Relaxed structures from a DFT study of an O vacancy near the interface of orthorhombic Hf0.5Zr0.5O2(100) on amorphous SiO2

They can include metastable forms and reference structures, such as a clean host or a free molecule. Learned potentials proposed many of the starting structures, and made any amorphous part.

A periodic cell (Hf50O347Si74Zr50, charge +1, net moment 1 μB), relaxed in HSE06:
521
Lattice="11.3553 11.343 0 -11.2586 11.343 0 0 0 25.8547" pbc="T T T"
O -4.728 12.734 0.026
O 2.932 5.958 0.143
O -1.6 7.938 0.06
O -0.025 10.134 0.129
O 2.997 17.366 0.086
O -1.522 19.353 0.068
O -0.027 21.577 0.118
O 4.979 7.67 0.239
O 7.292 8.871 0.234
O 6.792 12.402 0.208
O 0.392 6.761 0.288
O -6.275 7.693 0.274
O -3.981 8.921 0.349
O -2.546 11.642 0.29
O 9.363 13.226 0.295
O -6.002 15.632 0.304
O 0.519 18.232 0.273
O -8.824 10.93 0.372
O 2.457 10.949 0.373
O 4.955 15.483 0.404
Zr -2.195 4.112 0.971
Hf 1.113 4.961 0.975
Hf -7.697 9.298 1.049
Hf 3.574 9.303 1.042
Zr -8.885 13.162 0.965
Zr 2.444 13.158 0.973
Zr -2.023 15.585 1.002
Hf 1.253 16.425 0.982
Zr -4.519 10.879 1.123
Zr 4.676 5.887 1.313
Zr 0.001 8.474 1.284
Zr 6.832 10.68 1.313
Zr 4.71 17.184 1.296
Zr 0.068 19.93 1.286
Hf -3.081 7.377 1.427
Hf -0.794 11.812 1.426
Hf 5.956 14.126 1.368
Hf -5.431 14.162 1.402
Hf -3.026 18.787 1.412
Hf 10.503 11.939 1.453
O 8.795 10.765 1.772
O -7.053 13.025 1.842
O 4.266 12.985 1.798
O -0.389 3.709 1.862
O -4.707 6.16 1.863
O 1.877 8.521 1.921
O -0.273 15.145 1.855
O -4.67 17.653 1.921
O 1.973 19.857 1.893
O -3.631 14.756 2.307
O -5.91 10.106 2.366
O 5.274 10.1 2.399
O 7.712 14.664 2.448
O 0.931 1.08 2.47
O 2.006 3.399 2.455
O 0.944 12.401 2.452
O 2.069 14.703 2.494
O -2.414 5.583 2.604
O 3.155 5.592 2.622
O -1.421 7.901 2.622
O 4.163 7.899 2.648
O 3.151 16.92 2.564
O -2.388 17.022 2.631
O -1.378 19.31 2.6
O -7.125 7.902 2.666
O -0.498 10.259 2.705
O -4.745 12.384 2.659
O -0.23 21.589 2.734
O 6.499 12.364 2.767
O 0.686 6.213 2.905
O 7.466 8.782 2.938
O -1.561 13.024 2.878
O 0.727 17.616 2.903
O 5.309 15.436 2.992
O -6.019 15.479 2.974
O -1.519 1.636 3.116
O -3.811 8.498 3.073
O -8.255 10.763 3.05
O 2.979 10.78 3.051
Zr 0.243 2.837 3.633
Zr 2.434 7.335 3.626
Zr -6.65 11.852 3.629
Zr 4.613 11.86 3.627
Zr 0.31 14.188 3.604
Zr -4.206 16.505 3.648
Zr 2.482 18.697 3.627
Zr -4.251 5.126 3.667
Zr 9.266 9.724 3.751
Zr -2.167 9.57 3.879
Hf 3.402 4.094 4.016
Hf -0.999 6.271 4.043
Hf -5.655 8.59 3.962
Hf 5.646 8.612 3.963
Hf -10.034 10.889 4
Hf 1.212 10.859 3.993
Hf -3.308 13.182 3.975
Hf 7.983 13.162 4.036
Hf 3.465 15.428 4.002
Hf -0.96 17.681 4.042
O -0.949 4.24 4.54
O -5.483 6.538 4.493
O 5.84 6.569 4.489
O 1.217 8.794 4.484
O -3.191 11.155 4.489
O -7.727 13.345 4.475
O 3.569 13.357 4.486
O -0.901 15.604 4.493
O 1.318 20.151 4.508
O 8.109 11.127 4.554
O 0.522 1.28 5.035
O -6.217 10.344 5.026
O 5.06 10.356 5.031
O 0.52 12.613 4.996
O -3.95 14.914 4.996
O 2.763 5.821 5.108
O -1.707 8.02 5.125
O 7.336 14.905 5.065
O 2.809 17.162 5.081
O -1.689 19.455 5.076
O 1.683 3.553 5.238
O -2.839 5.809 5.238
O 1.713 14.892 5.227
O -2.78 17.177 5.234
O -7.349 8.087 5.274
O 3.933 8.096 5.25
O -0.604 10.344 5.308
O -5.065 12.657 5.29
O -0.526 21.727 5.295
O 6.246 12.643 5.361
O -4.232 8.884 5.637
O 0.222 6.526 5.713
O 6.971 8.84 5.657
O -8.808 11.103 5.718
O 2.45 11.097 5.697
O -2.06 13.378 5.675
O -6.559 15.629 5.693
O 4.726 15.614 5.713
O 0.252 17.895 5.714
O 9.228 13.382 5.758
Zr -2.205 4.077 6.321
Zr 4.574 6.362 6.284
Zr 0.085 8.616 6.304
Zr -4.453 10.923 6.287
Zr 6.855 10.899 6.303
Zr -8.946 13.149 6.292
Zr 2.355 13.148 6.283
Zr -2.148 15.431 6.284
Zr 4.621 17.682 6.287
Zr 0.126 19.987 6.293
Hf -3.188 7.419 6.626
Hf -7.651 9.687 6.625
Hf 3.647 9.698 6.615
Hf -0.903 11.977 6.606
Hf 10.412 11.986 6.628
Hf -5.412 14.239 6.646
Hf -3.142 18.786 6.604
Hf 1.369 5.135 6.67
Hf 5.894 14.232 6.67
Hf 1.408 16.485 6.655
O -4.89 6.263 7.122
O 1.93 8.582 7.13
O -4.838 17.603 7.11
O 1.971 19.937 7.142
O -0.362 4.003 7.183
O -2.636 10.859 7.171
O 8.676 10.86 7.191
O -7.116 13.106 7.183
O 4.167 13.103 7.193
O -0.32 15.351 7.157
O 0.828 1.145 7.594
O -5.889 10.25 7.639
O 0.864 12.491 7.575
O -1.364 19.315 7.647
O 3.149 5.677 7.685
O -1.412 7.961 7.663
O 5.399 10.253 7.655
O -3.638 14.794 7.676
O 7.664 14.79 7.724
O 3.181 17.024 7.677
O -0.282 10.231 7.841
O -2.49 17.049 7.842
O -0.228 21.576 7.843
O 1.992 3.403 7.938
O -2.542 5.699 7.858
O -7.04 7.999 7.878
O 4.271 8.001 7.857
O 2.028 14.754 7.933
O -4.734 12.522 7.957
O 6.559 12.521 7.995
O 0.761 6.294 8.337
O -3.789 8.583 8.322
O 7.518 8.598 8.315
O 0.805 17.632 8.332
O -1.535 1.781 8.424
O -8.228 10.844 8.372
O 3.062 10.845 8.358
O -1.495 13.132 8.383
O -6.012 15.317 8.403
O 5.284 15.328 8.418
Zr -4.373 5.229 8.929
Zr 2.506 7.446 8.885
Zr -2.086 9.749 8.894
Zr 9.223 9.755 8.898
Zr 0.224 14.242 8.943
Zr -4.318 16.576 8.906
Zr 2.548 18.789 8.888
Zr 0.181 2.896 8.958
Zr -6.507 12.001 8.96
Zr 4.788 11.996 8.97
Hf 1.218 10.837 9.15
Hf -1.093 6.428 9.195
Hf -10.077 10.831 9.157
Hf -1.048 17.777 9.181
Hf -5.603 8.718 9.297
Hf 5.704 8.723 9.29
Hf -3.323 13.283 9.342
Hf 3.43 4.048 9.352
Hf 7.979 13.283 9.364
Hf 3.467 15.394 9.359
O -5.599 6.628 9.692
O 5.711 6.63 9.677
O 1.218 8.787 9.65
O 1.264 20.125 9.661
O -0.986 4.371 9.833
O -0.939 15.715 9.816
O -3.002 11.299 9.959
O 8.308 11.297 9.982
O -7.711 13.326 9.993
O 3.586 13.33 9.993
O 0.653 1.23 10.097
O 0.686 12.579 10.092
O 2.738 5.841 10.248
O -1.702 8.174 10.236
O -6.123 10.49 10.23
O 5.163 10.484 10.246
O -1.657 19.517 10.232
O 2.785 17.189 10.253
O -2.889 5.988 10.411
O -0.589 10.397 10.369
O -3.943 15.063 10.389
O 7.353 15.066 10.413
O -2.841 17.33 10.398
O -0.538 21.74 10.374
O 3.896 8.216 10.536
O 1.615 3.558 10.62
O -7.408 8.221 10.559
O -5.056 12.816 10.62
O 6.244 12.813 10.641
O 1.656 14.906 10.62
O -4.276 8.98 10.939
O 7.026 8.98 10.933
O 0.018 6.576 11.009
O -6.583 15.671 11.035
O 4.711 15.669 11.05
O 0.059 17.916 11.007
O -2.146 2.231 11.147
O -9.035 10.858 11.124
O 2.271 10.867 11.116
O -2.085 13.574 11.121
Zr 4.459 6.423 11.44
Zr 0.129 8.685 11.447
Zr -2.265 4.296 11.505
Zr -9.079 12.906 11.513
Zr 2.227 12.911 11.513
Zr -2.211 15.638 11.488
Zr 4.506 17.77 11.456
Zr 0.169 20.026 11.455
Zr -4.571 10.983 11.682
Zr 6.731 10.984 11.693
Hf -1.269 11.776 11.671
Hf 10.023 11.769 11.678
Hf -3.071 7.579 11.842
Hf -3.027 18.918 11.831
Hf 1.235 5.282 11.852
Hf 1.282 16.632 11.855
O 6.384 6.402 12.146
Hf -5.352 14.408 12.105
Hf 5.953 14.411 12.122
O -4.923 6.409 12.159
O 1.82 8.263 12.282
Hf -7.97 9.518 12.345
Hf 3.35 9.521 12.319
O 1.855 19.603 12.297
O -0.438 4.012 12.506
O -0.389 15.354 12.508
O 0.274 1.501 12.591
O 8.441 11.149 12.603
O -2.855 11.154 12.584
O 0.326 12.852 12.598
O 3.009 5.839 12.823
O 3.048 17.198 12.833
O -1.409 8.205 12.88
O -0.346 10.353 12.947
O -1.373 19.541 12.881
O -2.525 5.828 12.997
O -7.801 12.347 12.968
O 3.51 12.363 12.969
O -2.48 17.165 12.987
O -0.319 21.69 12.956
O -6.146 10.415 13.08
O 5.158 10.421 13.086
O -5.188 12.631 13.127
O 6.119 12.635 13.146
O -6.688 7.767 13.192
O 4.619 7.768 13.167
O -3.806 15.175 13.213
O 7.504 15.182 13.227
O 1.891 3.297 13.257
O 1.958 14.648 13.257
Si 0.281 2.886 13.4
Si 0.348 14.24 13.404
O -4.016 8.317 13.526
O 7.285 8.313 13.515
Si -5.196 7.269 13.576
Si 6.107 7.263 13.561
O -6.73 14.78 13.556
O 4.588 14.797 13.58
O 0.807 5.87 13.767
Si -6.477 11.87 13.782
Si 4.826 11.873 13.791
O 0.846 17.212 13.771
Si -0.967 9.296 14.023
Si -0.946 20.633 14.031
Si -3.447 16.516 14.141
Si -3.49 5.179 14.153
O -8.616 9.878 14.202
O 2.708 9.878 14.179
Si 2.281 6.145 14.318
Si 2.316 17.5 14.328
Si 3.163 3.528 14.371
Si 3.218 14.884 14.386
O -4.81 6.053 14.617
O -4.771 17.39 14.602
O -0.282 2.688 14.847
O 0.313 8.742 14.817
O 0.334 20.088 14.831
O -0.155 14.052 14.871
O -2.099 9.596 15.133
O 9.168 9.575 15.136
O 2.9 4.906 15.16
O 2.535 7.461 15.192
Si 1.878 8.948 15.189
O 2.943 16.264 15.169
O 2.553 18.813 15.215
Si 1.897 20.301 15.213
O -6.516 12.023 15.406
O 4.786 12.021 15.416
O -2.617 4.986 15.493
O -8.407 13.71 15.455
O 2.923 13.734 15.486
O -2.582 16.326 15.486
O -10.937 11.637 15.958
O 0.409 11.645 16.001
Si -0.25 1.781 16.182
Si -0.177 13.129 16.192
Si -7.19 13.172 16.366
Si 4.147 13.183 16.384
O -1.784 7.343 16.462
O -1.748 12.98 16.521
O -1.763 18.676 16.474
Si -2.083 8.933 16.627
O 9.558 12.955 16.598
O -6.226 14.475 16.565
O 5.14 14.467 16.566
Si -2.079 20.263 16.636
Si -1.894 5.757 16.736
O 1.786 9.565 16.704
Si -1.881 17.091 16.745
O 1.788 20.93 16.725
O -0.493 5.012 17.058
O -0.488 16.337 17.083
Si 0.545 10.499 17.164
Si 0.531 21.863 17.153
O 0.566 2.649 17.272
O 0.592 13.976 17.331
O -3.505 9.132 17.421
O 7.756 9.102 17.441
O -0.851 9.676 17.392
O -3.795 14.357 17.352
O 7.553 14.351 17.437
O -0.851 21.02 17.389
Si -2.555 13.47 17.823
Si -5.249 14.856 17.795
Si 6.091 14.884 17.805
O -7.661 12.734 17.858
O 3.694 12.754 17.887
Si 8.799 13.479 17.916
Si -0.188 3.808 18.113
O -2.671 5.526 18.115
Si -0.199 15.133 18.142
O -2.677 16.874 18.117
O -5.201 16.421 18.225
O 6.148 16.464 18.177
O 0.823 11.325 18.53
O -10.622 11.426 18.49
O -3.081 12.157 18.58
O -1.514 3.078 18.729
O 8.294 12.203 18.744
O -1.543 14.391 18.701
Si -4.18 8.884 18.898
Si 7.036 8.86 18.903
Si -3.959 5.775 19.018
Si -3.951 17.095 19.048
O -5.73 13.978 19.063
O 5.578 14.063 19.096
O -5.784 9.038 19.205
O 5.421 9.005 19.178
O 0.713 4.317 19.324
O -3.95 7.348 19.286
O 7.272 7.327 19.317
Si -7.08 13.136 19.337
Si 4.261 13.174 19.368
O 0.668 15.644 19.378
O 1.271 6.882 19.702
O 1.351 18.2 19.668
O -3.444 9.908 19.909
O 7.716 9.91 19.922
O 0.869 20.739 19.892
Si 0.31 10.936 20.014
Si 8.531 11.29 20.046
Si -2.793 11.38 19.958
Si 0.369 22.249 19.979
O 0.538 9.357 20.078
O -6.722 11.776 20.103
O 4.683 11.841 20.147
O -1.23 11.268 20.223
O 10.064 10.933 20.256
O -3.842 5.032 20.44
Si 1.195 5.412 20.375
O 3.063 8.695 20.438
O -7.986 13.978 20.402
O 3.331 13.989 20.433
Si 1.205 16.756 20.384
O -8.104 8.548 20.467
O -3.784 16.347 20.467
Si 1.681 19.535 20.522
Si 1.525 8.216 20.583
Si -6.516 8.744 20.64
Si 4.668 8.758 20.613
O 2.674 5.087 20.908
O 2.672 16.414 20.931
O -3.405 12.288 21.114
O 1.087 11.741 21.161
O -10.307 11.76 21.157
O 8.08 12.153 21.31
O -6.154 15.617 21.265
O 5.125 15.69 21.285
Si 3.572 3.874 21.437
O -5.91 7.443 21.391
O 5.194 7.419 21.361
Si 3.607 15.236 21.465
O 0.225 5.48 21.678
O -6.211 9.92 21.717
O 5.041 9.906 21.698
Si -6.64 11.465 21.692
Si 4.717 11.474 21.727
Si 6.65 15.916 21.72
O 0.241 16.897 21.682
Si -4.657 15.907 21.752
O 1.061 19.353 22.014
O 1.034 7.926 22.103
O 7.288 14.54 22.245
O -8.045 11.663 22.408
O 3.321 11.745 22.444
O -5.61 12.446 22.447
Si 7.302 12.949 22.439
Si -4.083 12.956 22.382
O -4.017 14.565 22.381
O 5.807 12.354 22.527
Si -9.608 11.939 22.587
Si 1.745 11.966 22.6
Si 0.461 6.594 22.838
Si 0.521 18.037 22.804
O -4.727 5.707 22.882
Si -5.699 7.003 22.932
Si 5.487 7.006 22.898
O -4.746 17.094 22.854
O 3.322 3.649 23.03
O 3.369 15.011 23.06
O 1.384 2.071 23.199
O 1.418 13.437 23.2
O 4.247 18.062 23.649
O -0.898 6.727 23.699
O 4.116 6.671 23.663
O 6.191 8.211 23.748
O -10.126 10.873 23.706
O 1.212 10.884 23.701
O -3.266 12.432 23.678
O -0.809 18.186 23.701
O -4.972 8.169 23.82
O 8.12 12.71 23.819
O 1.741 17.67 23.781
O 1.638 6.209 23.858
Si 2.495 2.821 24.148
Si 2.518 14.188 24.166
Si 2.959 18.334 24.616
Si 2.854 6.92 24.667
O -7.93 13.099 25.013
O 3.319 13.074 25.001
O 2.84 19.853 25.15
O 2.699 8.444 25.188
Si 5.906 8.691 25.244
Si -3.225 12.814 25.22
Si -1.107 6.413 25.287
Si -5.317 8.688 25.29
Si 1.13 11.043 25.285
Si -10.16 11.065 25.291
Si 7.977 13.233 25.311
Si -0.99 17.861 25.289
O 1.858 3.556 25.515
O 1.9 14.913 25.544
O -0.617 4.785 25.568
O -5.993 10.143 25.58
O 5.229 10.11 25.639
O -2.537 14.193 25.566
O -0.47 16.266 25.587
O 7.49 14.734 25.67
O 0.589 1.192 25.798
O -2.661 5.874 25.838
O 0.518 12.493 25.797
O -2.572 17.279 25.834
